Relaxed structures: Fm-3m Au(111) on Cmcm AgCuS(001)

7 cells of Au(111) on 4 of AgCuS(001), with [3-1-2] along [1-10]; the film is strained by +2.3% and +0.9% in the plane and −2.1% along its normal. The learned potential PET-MAD placed the film on the substrate, for up to three pairs of terminations. DFT then relaxed up to 6 Å on each side of the interface, with the rest of the substrate held and the rest of the film rigid, and the same atoms of each slab alone.

The interface (Ag24Au35Cu24S24), relaxed in r2SCAN+rVV10:
107
Lattice="7.7853 0 0 -3.8096 6.7895 0 0 0 48" pbc="T T F"
S 0.767 6.334 7.011
S 2.717 3.165 7.078
S -3.275 6.316 7.072
Cu 1.419 1.466 7.362
Cu 4.026 1.543 7.519
Cu 2.586 5.333 7.566
Cu -1.249 5.889 7.559
Ag 4.674 4.073 8.822
Ag 7.481 0.446 9.177
Ag 1.484 3.445 9.182
Ag 0.589 6.497 9.516
S 2.595 0.761 11.217
Cu 4.434 2.026 11.229
Cu -1.413 5.327 11.214
S 6.414 0.891 11.311
Cu 0.664 1.894 11.278
S 0.548 4.159 11.307
S 4.438 4.245 11.295
Cu 2.44 5.416 11.296
Ag 0 0 13.181
Ag 3.893 0 13.181
Ag -1.905 3.395 13.181
Ag 1.988 3.395 13.181
Cu 1.232 1.558 15.21
Cu 5.125 1.558 15.21
S -0.73 2.707 15.21
S 3.162 2.707 15.21
Cu -0.673 4.953 15.21
Cu 3.22 4.953 15.21
S -2.635 6.102 15.21
S 1.258 6.102 15.21
Ag 0 0 17.238
Ag 3.893 0 17.238
Ag -1.905 3.395 17.238
Ag 1.988 3.395 17.238
S 2.718 0.688 19.266
S 6.611 0.688 19.266
Cu 0.756 1.837 19.266
Cu 4.648 1.837 19.266
S 0.813 4.083 19.266
S 4.706 4.083 19.266
Cu -1.149 5.232 19.266
Cu 2.744 5.232 19.266
Ag 0 0 21.294
Ag 3.893 0 21.294
Ag -1.905 3.395 21.294
Ag 1.988 3.395 21.294
Cu 1.232 1.558 23.322
Cu 5.125 1.558 23.322
S -0.73 2.707 23.322
S 3.162 2.707 23.322
Cu -0.673 4.953 23.322
Cu 3.22 4.953 23.322
S -2.635 6.102 23.322
S 1.258 6.102 23.322
Ag -0.026 0.175 25.311
Ag 1.863 3.279 25.387
Ag 0.001 6.765 25.382
Ag -1.673 3.242 25.491
Cu 2.573 5.354 27.019
S 4.47 4.144 27.097
S 0.534 4.391 27.226
S 6.392 0.785 27.262
S 2.359 0.93 27.286
Cu 4.417 1.846 27.254
Cu -1.523 5.479 27.325
Cu 0.37 2.161 27.652
Ag 4.212 6.362 29.26
Ag 3.499 0.282 29.433
Ag 1.799 4.633 29.444
Ag 4.632 3.441 29.467
S -0.353 2.537 29.996
Au 6.689 0.777 31.518
Au 1.756 0 31.632
Au 1.458 2.875 31.62
Au 3.523 4.834 31.636
Au 4.065 1.882 31.668
Au -1.519 4.019 31.651
Au 0.682 5.824 31.693
Au 0.654 1.291 33.927
Au 5.736 2.263 33.937
Au 3.434 0.326 33.999
Au 2.94 3.222 33.974
Au 0.183 4.175 33.963
Au -2.603 5.164 33.979
Au 2.42 6.156 33.96
Au 5.125 0.651 36.272
Au 2.356 1.621 36.272
Au -0.413 2.591 36.272
Au 4.604 3.56 36.272
Au 1.835 4.53 36.272
Au -0.933 5.5 36.272
Au 4.083 6.47 36.272
Au 1.775 0.008 38.587
Au 6.792 0.978 38.587
Au 4.023 1.948 38.587
Au 1.255 2.918 38.587
Au -1.514 3.888 38.587
Au 3.503 4.857 38.587
Au 0.734 5.827 38.587
Au 3.447 0.337 40.954
Au 0.678 1.306 40.954
Au 5.695 2.276 40.954
Au 2.926 3.246 40.954
Au 0.158 4.216 40.954
Au -2.611 5.186 40.954
Au 2.406 6.156 40.954

The strained slab of Fm-3m Au(111) alone (Au35), relaxed in r2SCAN+rVV10:
35
Lattice="7.7853 0 0 -3.8096 6.7895 0 0 0 22.4" pbc="T T F"
Au 6.794 0.932 6.564
Au 4.028 1.905 6.566
Au 1.258 2.873 6.565
Au -1.51 3.843 6.565
Au 3.506 4.816 6.566
Au 0.736 5.782 6.565
Au -2.03 6.756 6.566
Au 3.45 0.306 8.899
Au 0.681 1.276 8.9
Au 5.698 2.245 8.9
Au 2.93 3.216 8.899
Au 0.161 4.185 8.9
Au -2.607 5.156 8.899
Au 2.409 6.125 8.9
Au 5.127 0.65 11.202
Au 2.358 1.62 11.202
Au -0.41 2.59 11.202
Au 4.606 3.56 11.202
Au 1.838 4.529 11.202
Au -0.931 5.5 11.202
Au 4.086 6.469 11.202
Au 1.778 0.007 13.516
Au 6.794 0.977 13.516
Au 4.026 1.947 13.516
Au 1.257 2.917 13.516
Au -1.512 3.887 13.516
Au 3.505 4.857 13.516
Au 0.737 5.827 13.516
Au 3.449 0.336 15.884
Au 0.68 1.306 15.884
Au 5.697 2.276 15.884
Au 2.929 3.246 15.884
Au 0.16 4.215 15.884
Au -2.609 5.185 15.884
Au 2.408 6.155 15.884

The interface (Ag24Au35Cu24S24), relaxed in r2SCAN+rVV10:
107
Lattice="7.7853 0 0 -3.8096 6.7895 0 0 0 48" pbc="T T F"
S 5.545 0.659 6.845
S 2.131 3.212 6.906
Cu 3.809 1.879 7.075
Cu 1.909 5.345 7.155
Ag 6.678 1.272 8.873
Ag 0.833 3.515 8.912
Ag 3.665 3.816 8.859
Ag 4.081 0.006 9.024
S 2.532 0.817 10.912
Cu 0.56 1.897 11.074
Cu 4.327 2.146 11.142
S 4.33 4.389 11.101
Cu -1.483 5.413 11.078
Cu 2.264 5.489 11.086
S 0.418 4.198 11.181
S 6.297 0.944 11.258
Ag 0 0 12.96
Ag 3.893 0 12.96
Ag -1.905 3.395 12.96
Ag 1.988 3.395 12.96
Cu 1.232 1.558 14.988
Cu 5.125 1.558 14.988
S -0.73 2.707 14.988
S 3.162 2.707 14.988
Cu -0.673 4.953 14.988
Cu 3.22 4.953 14.988
S -2.635 6.102 14.988
S 1.258 6.102 14.988
Ag 0 0 17.017
Ag 3.893 0 17.017
Ag -1.905 3.395 17.017
Ag 1.988 3.395 17.017
S 2.718 0.688 19.045
S 6.611 0.688 19.045
Cu 0.756 1.837 19.045
Cu 4.648 1.837 19.045
S 0.813 4.083 19.045
S 4.706 4.083 19.045
Cu -1.149 5.232 19.045
Cu 2.744 5.232 19.045
Ag 0 0 21.073
Ag 3.893 0 21.073
Ag -1.905 3.395 21.073
Ag 1.988 3.395 21.073
Cu 1.232 1.558 23.101
Cu 5.125 1.558 23.101
S -0.73 2.707 23.101
S 3.162 2.707 23.101
Cu -0.673 4.953 23.101
Cu 3.22 4.953 23.101
S -2.635 6.102 23.101
S 1.258 6.102 23.101
Ag 0 0 25.129
Ag 3.893 0 25.129
Ag -1.905 3.395 25.129
Ag 1.988 3.395 25.129
S 2.313 1.002 26.75
S 0.564 4.384 26.893
S 6.267 0.813 26.984
S 4.498 4.204 27.035
Cu 4.319 1.946 27.058
Cu 0.267 2.15 27.051
Cu 2.583 5.374 27.052
Cu -1.439 5.519 27.059
Cu 2.71 1.433 29.112
Ag 5.081 0.201 29.441
Ag 2.07 4.153 29.41
S 0.49 1.99 29.542
Ag 4.73 3.128 29.485
S -1.347 5.903 29.5
Ag 3.894 6.165 29.515
Cu -0.504 3.927 29.681
Au 3.898 1.528 31.685
Au 3.494 4.402 31.808
Au 0.77 5.24 31.808
Au 6.613 0.436 31.892
Au 1.155 2.324 31.921
Au -1.972 6.218 31.93
Au -1.621 3.3 31.956
Au 2.86 2.698 34.145
Au 0.624 0.731 34.179
Au 5.625 1.729 34.217
Au 0.099 3.703 34.192
Au 5.101 4.652 34.22
Au 2.349 5.591 34.201
Au -0.361 6.634 34.159
Au 5.062 0.125 36.497
Au 2.293 1.095 36.497
Au -0.476 2.065 36.497
Au 4.541 3.035 36.497
Au 1.772 4.005 36.497
Au -0.996 4.975 36.497
Au 4.021 5.945 36.497
Au 6.729 0.452 38.812
Au 3.96 1.422 38.812
Au 1.192 2.392 38.812
Au -1.577 3.362 38.812
Au 3.44 4.332 38.812
Au 0.671 5.302 38.812
Au -2.097 6.272 38.812
Au 0.615 0.781 41.179
Au 5.632 1.751 41.179
Au 2.863 2.721 41.179
Au 0.095 3.691 41.179
Au 5.111 4.661 41.179
Au 2.343 5.631 41.179
Au -0.426 6.601 41.179

The interface (Ag24Au35Cu24S24), relaxed in r2SCAN+rVV10:
107
Lattice="7.7853 0 0 -3.8096 6.7895 0 0 0 50.4" pbc="T T F"
S 5.107 3.822 7.619
Ag -1.175 2.937 9.28
Ag 3.758 2.965 9.408
Ag -2.551 5.434 9.398
Ag 3.594 0.185 9.931
S -0.253 2.425 11.442
S 1.624 5.888 11.385
Cu 1.709 1.283 11.537
Cu 5.582 1.326 11.643
Cu -0.241 4.658 11.641
Cu 3.56 4.763 11.611
S 3.573 2.494 11.793
S -2.236 5.858 11.78
Ag 7.72 0.065 13.386
Ag 1.897 3.424 13.389
Ag -1.742 3.297 13.46
Ag 0.401 6.599 13.543
S 2.718 0.688 15.467
S 6.611 0.688 15.467
Cu 0.756 1.837 15.467
Cu 4.648 1.837 15.467
S 0.813 4.083 15.467
S 4.706 4.083 15.467
Cu -1.149 5.232 15.467
Cu 2.744 5.232 15.467
Ag 0 0 17.495
Ag 3.893 0 17.495
Ag -1.905 3.395 17.495
Ag 1.988 3.395 17.495
Cu 1.232 1.558 19.523
Cu 5.125 1.558 19.523
S -0.73 2.707 19.523
S 3.162 2.707 19.523
Cu -0.673 4.953 19.523
Cu 3.22 4.953 19.523
S -2.635 6.102 19.523
S 1.258 6.102 19.523
Ag 0 0 21.551
Ag 3.893 0 21.551
Ag -1.905 3.395 21.551
Ag 1.988 3.395 21.551
S 2.718 0.688 23.579
S 6.611 0.688 23.579
Cu 0.756 1.837 23.579
Cu 4.648 1.837 23.579
S 0.813 4.083 23.579
S 4.706 4.083 23.579
Cu -1.149 5.232 23.579
Cu 2.744 5.232 23.579
Ag 0 0 25.607
Ag 3.893 0 25.607
Ag -1.905 3.395 25.607
Ag 1.988 3.395 25.607
S 1.594 5.9 27.316
Cu 5.324 1.39 27.465
Cu 1.321 1.502 27.547
S 3.336 2.505 27.512
Cu 3.591 4.724 27.524
Cu -0.437 4.869 27.472
S -2.388 6.041 27.517
S -0.599 2.632 27.606
Ag 0.608 6.498 29.474
Ag -1.715 3.232 29.918
Ag 3.238 3.254 29.988
Ag -3.13 5.685 29.974
S 6.596 0.622 30.85
S 0.827 4.11 30.834
S 2.654 0.654 30.949
Cu 0.702 1.862 30.942
Cu 4.663 1.667 31.615
Cu -1.071 5.207 31.634
Cu 2.666 5.238 31.671
Au -1.678 3.266 33.24
Au 3.318 3.165 33.267
Au -3.144 5.646 33.296
Au 3.14 0.269 33.512
Au 6.037 0.423 33.509
Au 0.876 4.606 33.507
Au 0.749 1.778 33.578
Au 5.213 2.392 35.74
Au 3.025 4.403 35.747
Au 7.508 0.397 35.839
Au 2.477 1.569 35.839
Au 0.138 3.366 35.846
Au -1.913 5.316 35.76
Au 0.829 6.308 35.789
Au 1.314 0.162 38.108
Au 4.107 1.132 38.108
Au -0.886 2.102 38.108
Au 1.906 3.072 38.108
Au 4.698 4.042 38.108
Au -0.295 5.012 38.108
Au 2.498 5.982 38.108
Au 5.777 0.806 40.422
Au 0.784 1.776 40.422
Au 3.576 2.746 40.422
Au -1.417 3.716 40.422
Au 1.375 4.686 40.422
Au 4.168 5.656 40.422
Au -0.825 6.626 40.422
Au 7.446 0.485 42.79
Au 2.453 1.455 42.79
Au 5.245 2.425 42.79
Au 0.252 3.395 42.79
Au 3.045 4.365 42.79
Au -1.948 5.335 42.79
Au 0.844 6.305 42.79
